Relaxed surfaces of ZnGeAlInSb4 (I-4)

Miller indices refer to the conventional cell with roughly a = 6.3 Å, c = 12.4 Å. A slab's termination, or an adsorbate's site, needn't be the most stable one. Unless it was free, the lattice is the bulk crystal's, which may come from another functional.

A (110) slab (3 Al, 3 Ge, 3 In, 12 Sb and 3 Zn atoms), relaxed in r2SCAN with the first 8 atoms held:
24
Lattice="7.6275 0 0 -2.5106 7.2025 0 0 0 25.4801" pbc="T T F"
Al 3.814 0 11.594
Sb 3.721 2.665 11.588
In -1.255 3.601 11.594
Sb -1.244 6.413 11.6
Sb 2.627 6.27 13.713
Zn 0 0 13.803
Ge 2.558 3.601 13.803
Sb 0.061 2.658 13.893
Sb 3.652 2.948 6.79
Sb -1.516 6.355 7.093
In 3.507 0.338 7.668
Al 5.933 3.763 7.722
Zn 2.708 3.517 9.242
Sb 0.129 2.683 9.288
Ge 7.61 0.016 9.395
Sb 2.635 6.201 9.487
Sb 3.834 2.816 15.995
Sb -1.301 6.24 15.986
In 3.871 0 16.082
Al -1.228 3.567 16.072
Ge 7.23 0.213 17.672
Zn 2.135 3.895 17.69
Sb -0.154 2.721 18.388
Sb 2.51 6.372 18.566

A (100) slab (4 Al, 4 Ge, 4 In, 16 Sb and 4 Zn atoms), relaxed in r2SCAN:
32
Lattice="6.2474 0 0 0 12.4361 0 0 0 26.7168" pbc="T T F"
Sb 2.226 8.208 7.125
Sb 4.235 10.288 7.321
In 5.064 4.288 8.577
Al 0.208 9.178 8.623
Zn 2.858 6.522 9.005
Ge 3.388 11.835 9.223
Sb 4.721 1.494 10.074
Sb 1.486 4.596 10.173
Sb 4.956 7.578 10.214
Sb 1.276 10.898 10.361
Al 3.122 3.011 11.664
In 3.189 9.244 11.751
Zn 6.098 0.076 11.885
Ge 0.131 6.108 11.892
Sb 1.571 1.492 13.246
Sb 4.617 4.651 13.255
Sb 1.553 7.71 13.471
Sb 4.754 10.869 13.462
Zn 3.273 6.294 14.832
Ge 2.993 12.326 14.825
In 6.182 3.026 14.966
Al 0.001 9.229 15.053
Sb 1.848 4.68 16.356
Sb 4.415 1.36 16.503
Sb 1.638 10.814 16.543
Sb 4.65 7.712 16.643
Ge 5.983 5.616 17.494
Zn 0.265 0.304 17.711
Al 2.916 2.96 18.094
In 4.307 10.506 18.14
Sb 5.136 4.07 19.396
Sb 0.897 1.99 19.592

A (001) slab (6 Al, 6 Ge, 6 In, 24 Sb and 6 Zn atoms), relaxed in r2SCAN with the first 24 atoms held:
48
Lattice="8.8351 0 0 0 8.8351 0 0 0 31.5043" pbc="T T F"
Sb 4.507 2.215 11.898
Sb 8.745 2.202 11.898
Sb 0.09 6.633 11.898
Sb 4.328 6.62 11.898
Zn 0 0 13.388
Ge 4.418 0 13.388
Ge 0 4.418 13.388
Zn 4.418 4.418 13.388
Sb 2.202 0.09 14.878
Sb 2.215 4.328 14.878
Sb 6.62 4.507 14.878
Sb 6.633 8.745 14.878
Al 2.209 2.209 16.497
In 6.626 2.209 16.497
In 2.209 6.626 16.497
Al 6.626 6.626 16.497
Sb 0.09 2.215 18.116
Sb 4.328 2.202 18.116
Sb 4.507 6.633 18.116
Sb 8.745 6.62 18.116
Ge 0 0 19.606
Zn 4.418 0 19.606
Zn 0 4.418 19.606
Ge 4.418 4.418 19.606
Ge 8.804 0.517 6.86
Zn 8.817 2.825 7.755
Zn 4.353 0.722 7.961
Ge 4.286 3.246 8.01
Sb 6.767 0.074 8.622
Sb 6.602 4.299 8.592
Sb 2.07 4.479 8.553
Sb 2.001 8.698 8.571
In 2.209 2.105 10.291
Al 6.629 2.157 10.285
Al 2.199 6.605 10.252
In 6.624 6.614 10.257
Sb 6.662 0.092 21.115
Sb 6.575 4.32 21.105
Sb 2.259 4.517 21.105
Sb 2.175 8.741 21.114
In 2.473 2.197 22.754
Al 6.421 2.182 22.761
In 6.366 6.638 22.758
Al 2.418 6.654 22.763
Sb 8.786 3.061 23.894
Sb 0.053 5.772 23.895
Sb 4.522 1.461 24.528
Sb 4.316 7.371 24.533

A (102) slab (5 Al, 5 Ge, 5 In, 20 Sb and 5 Zn atoms), relaxed in r2SCAN with the first 8 atoms held:
40
Lattice="6.2474 0 0 0 17.6288 0 0 0 23.3354" pbc="T T F"
Sb 1.621 17.621 11.577
Al 3.124 2.193 11.671
Zn 3.124 6.6 11.671
Sb 1.503 8.71 11.673
In 3.124 11.008 11.671
Sb 1.494 13.299 11.675
Ge 3.124 15.415 11.671
Sb 1.63 4.401 11.758
Sb 1.315 0.212 7.009
Sb 1.587 4.392 6.957
Sb 1.282 13.115 6.966
Sb 1.278 8.791 7.128
In 2.606 15.429 7.739
Ge 2.726 2.202 7.821
Al 2.691 6.67 7.809
Zn 2.614 10.997 7.766
Al 0.102 13.192 9.344
In 0.048 4.416 9.399
Ge 6.246 8.848 9.444
Sb 4.736 11.035 9.354
Zn 0.063 17.547 9.425
Sb 4.709 2.074 9.503
Sb 4.662 6.707 9.522
Sb 4.775 15.387 9.531
Sb 4.774 6.582 13.76
Sb 4.616 2.24 13.896
Ge 6.239 4.352 13.898
Al 0.032 8.777 13.923
Sb 4.843 11.044 13.923
Zn 0.055 13.279 13.907
Sb 4.657 15.351 13.866
In 0.121 0.001 14.02
Ge 2.742 11.096 15.445
Zn 2.606 2.146 15.625
In 2.668 6.524 15.576
Al 2.632 15.435 15.562
Sb 1.419 8.981 16.244
Sb 1.157 4.269 16.274
Sb 1.427 13.165 16.257
Sb 1.471 17.572 16.502

A (121) slab (4 Al, 4 Ge, 4 In, 16 Sb and 4 Zn atoms), relaxed in r2SCAN with the first 13 atoms held:
32
Lattice="7.6275 0 0 0.0479 11.672 0 0 0 24.8672" pbc="T T F"
Sb 5.049 5.902 10.612
Zn 2.558 5.005 10.882
Sb 3.954 10.043 11.215
In 1.303 9.175 11.564
Sb 2.498 2.511 11.805
Ge 7.628 1.672 12.245
Sb 1.292 6.57 12.622
Al 6.372 5.841 12.927
Sb 7.607 10.908 13.338
Zn 5.117 10.011 13.608
Sb 6.465 3.377 13.941
In 3.814 2.508 14.29
Sb 5.056 7.516 14.531
Sb 3.64 8.985 7.263
Sb 2.842 0.137 7.598
Sb 1.817 4.915 8.232
Al 1.629 7.514 8.211
Zn 0.52 0.026 8.707
Sb 7.446 9.196 9.09
In 6.971 4.356 9.267
Ge 4.98 8.361 9.516
Sb 6.386 1.612 9.868
Al 3.747 0.753 10.059
Ge 2.549 6.582 14.986
Sb 4.046 11.578 15.331
Al 1.684 10.522 15.66
Zn 0.62 3.052 15.814
Sb 2.817 4.272 16.307
Sb 7.501 0.574 16.498
In 6.47 8.723 16.658
Sb 1.631 8.199 16.891
Ge 5.456 11.084 17.582

A (114) slab (5 Al, 5 Ge, 5 In, 20 Sb and 5 Zn atoms), relaxed in r2SCAN with the first 16 atoms held:
40
Lattice="8.8351 0 0 4.4175 10.8039 0 0 0 25.9422" pbc="T T F"
In 2.209 3.596 11.04
Al 6.626 3.596 11.04
Sb 11.037 6.407 11.041
Sb 6.633 6.26 11.145
Ge 4.418 7.191 12.311
Zn 8.835 7.191 12.311
Sb 8.745 9.85 12.262
Sb 4.507 9.86 12.255
Sb 6.62 2.795 13.584
Al 6.626 10.787 13.583
In 11.044 10.787 13.583
Sb 2.215 2.648 13.687
Sb 4.328 6.237 14.805
Sb 8.925 6.248 14.797
Zn 4.418 3.579 14.854
Ge 8.835 3.579 14.854
Sb 4.331 6.414 6.796
Sb 8.836 6.28 7.214
Zn 3.614 4.204 7.879
Ge 9.916 4.101 7.96
Sb 6.734 10.048 8.146
Al 11.126 7.108 8.332
In 6.435 7.236 8.487
Sb 11.164 9.677 9.086
Sb 4.527 2.572 9.738
Sb 8.721 2.591 9.741
Zn 4.722 10.734 9.675
Ge 8.763 10.688 9.718
Sb 6.68 9.963 16.137
In 6.594 7.122 16.193
Al 11.101 7.127 16.195
Sb 10.914 9.81 16.242
Zn 8.768 0.115 16.846
Sb 4.426 2.359 17.255
Sb 8.666 2.743 17.407
Ge 8.776 10.512 17.786
Al 6.333 3.941 18.013
In 2.31 3.946 18.085
Sb 2.946 6.53 18.789
Sb 5.852 6.359 18.872

A (114) slab (5 Al, 5 Ge, 5 In, 20 Sb and 5 Zn atoms), relaxed in r2SCAN with the first 16 atoms held:
40
Lattice="8.8351 0 0 4.4175 10.8039 0 0 0 25.9422" pbc="T T F"
In 2.209 3.596 11.04
Al 6.626 3.596 11.04
Sb 11.037 6.407 11.041
Sb 6.633 6.26 11.145
Ge 4.418 7.191 12.311
Zn 8.835 7.191 12.311
Sb 8.745 9.85 12.262
Sb 4.507 9.86 12.255
Sb 6.62 2.795 13.584
Al 6.626 10.787 13.583
In 11.044 10.787 13.583
Sb 2.215 2.648 13.687
Sb 4.328 6.237 14.805
Sb 8.925 6.248 14.797
Zn 4.418 3.579 14.854
Ge 8.835 3.579 14.854
Sb 4.333 6.422 6.805
Sb 8.848 6.314 7.18
Zn 3.608 4.208 7.883
Ge 9.907 4.132 7.958
Sb 6.733 10.065 8.151
Al 11.131 7.128 8.356
In 6.448 7.25 8.487
Sb 11.155 9.724 9.005
Sb 4.526 2.574 9.74
Sb 8.722 2.6 9.732
Zn 4.712 10.739 9.679
Ge 8.765 10.692 9.723
Sb 6.68 9.961 16.136
In 6.594 7.119 16.197
Al 11.101 7.124 16.199
Sb 10.911 9.808 16.241
Zn 8.767 0.109 16.849
Sb 4.426 2.353 17.252
Sb 8.663 2.74 17.407
Ge 8.775 10.508 17.791
Al 6.33 3.935 18.022
In 2.309 3.937 18.091
Sb 2.945 6.524 18.79
Sb 5.851 6.354 18.876

A (103) slab (3 Al, 3 Ge, 3 In, 12 Sb and 3 Zn atoms), relaxed in r2SCAN with the first 10 atoms held:
24
Lattice="6.2474 0 0 -3.1237 11.2464 0 0 0 24.3621" pbc="T T F"
Ge 0 8.644 10.284
Sb -1.503 10.825 10.624
Al 3.124 1.719 11.147
Sb 1.63 3.866 11.666
Zn 3.124 6.041 12.011
Sb 1.503 8.109 12.426
In 3.124 10.363 12.874
Sb 4.618 1.362 13.327
Ge 0 3.438 13.738
Sb -1.503 5.62 14.078
Sb 2.341 4.058 7.42
Sb 1.281 8.804 7.951
Al 2.767 6.552 8.351
Sb 4.35 2.243 8.816
Zn 2.654 10.831 8.906
In 0.146 4.138 9.305
Sb -1.443 6.453 9.964
Al 0.033 7.735 14.667
Zn 2.649 1.105 15.048
Sb -1.454 9.894 15.176
In 2.672 5.208 15.886
Sb 1.091 2.895 16.109
Ge 2.354 9.922 16.188
Sb 1.488 7.525 16.904

A (312) slab (6 Al, 6 Ge, 6 In, 24 Sb and 6 Zn atoms), relaxed in r2SCAN with the first 16 atoms held:
48
Lattice="7.6275 0 0 -2.6063 16.8986 0 0 0 24.3183" pbc="T T F"
Zn 5.069 0.76 10.936
Al 6.324 4.985 10.936
Ge -0.048 9.21 10.936
In 1.207 13.434 10.936
Sb 3.777 5.661 11.343
Sb 5.082 10.06 11.352
Sb -1.444 14.229 11.431
Sb 2.579 1.508 11.5
Ge 2.511 3.83 12.819
In 3.766 8.055 12.819
Zn 5.021 12.279 12.819
Al -1.351 16.504 12.819
Sb 6.336 0.282 13.226
Sb 0.013 4.681 13.235
Sb 1.115 8.849 13.313
Sb 2.531 13.027 13.383
Sb 3.403 8.25 7.241
Sb -1.48 16.441 7.306
Sb 2.442 3.971 7.359
Sb 4.738 12.473 7.396
Ge 4.315 2.324 7.842
Al 1.047 16.775 7.915
In 5.824 7.529 8.016
Zn -0.613 11.647 8.056
Zn 2.837 6.124 8.892
Al 3.934 10.349 8.917
In 1.268 1.874 8.975
Ge 5.143 14.614 8.996
Sb 1.35 10.967 9.502
Sb 2.624 15.422 9.49
Sb 6.249 2.717 9.558
Sb 0.252 6.831 9.675
Ge 2.438 15.292 14.737
In 6.591 2.621 14.842
Zn -0.06 6.859 14.835
Al 1.314 11.146 14.772
Sb -1.277 11.642 15.031
Sb 3.89 3.524 15.065
Sb -0.084 16.289 15.202
Sb 5.024 7.782 15.338
Al 3.244 5.927 16.02
In -1.765 14.167 16.015
Zn 2.107 1.914 16.102
Ge 5.128 10.097 16.873
Sb 2.7 11.397 17.071
Sb 3.269 14.26 17.117
Sb 0.912 5.93 17.173
Sb 0.183 3.105 17.35
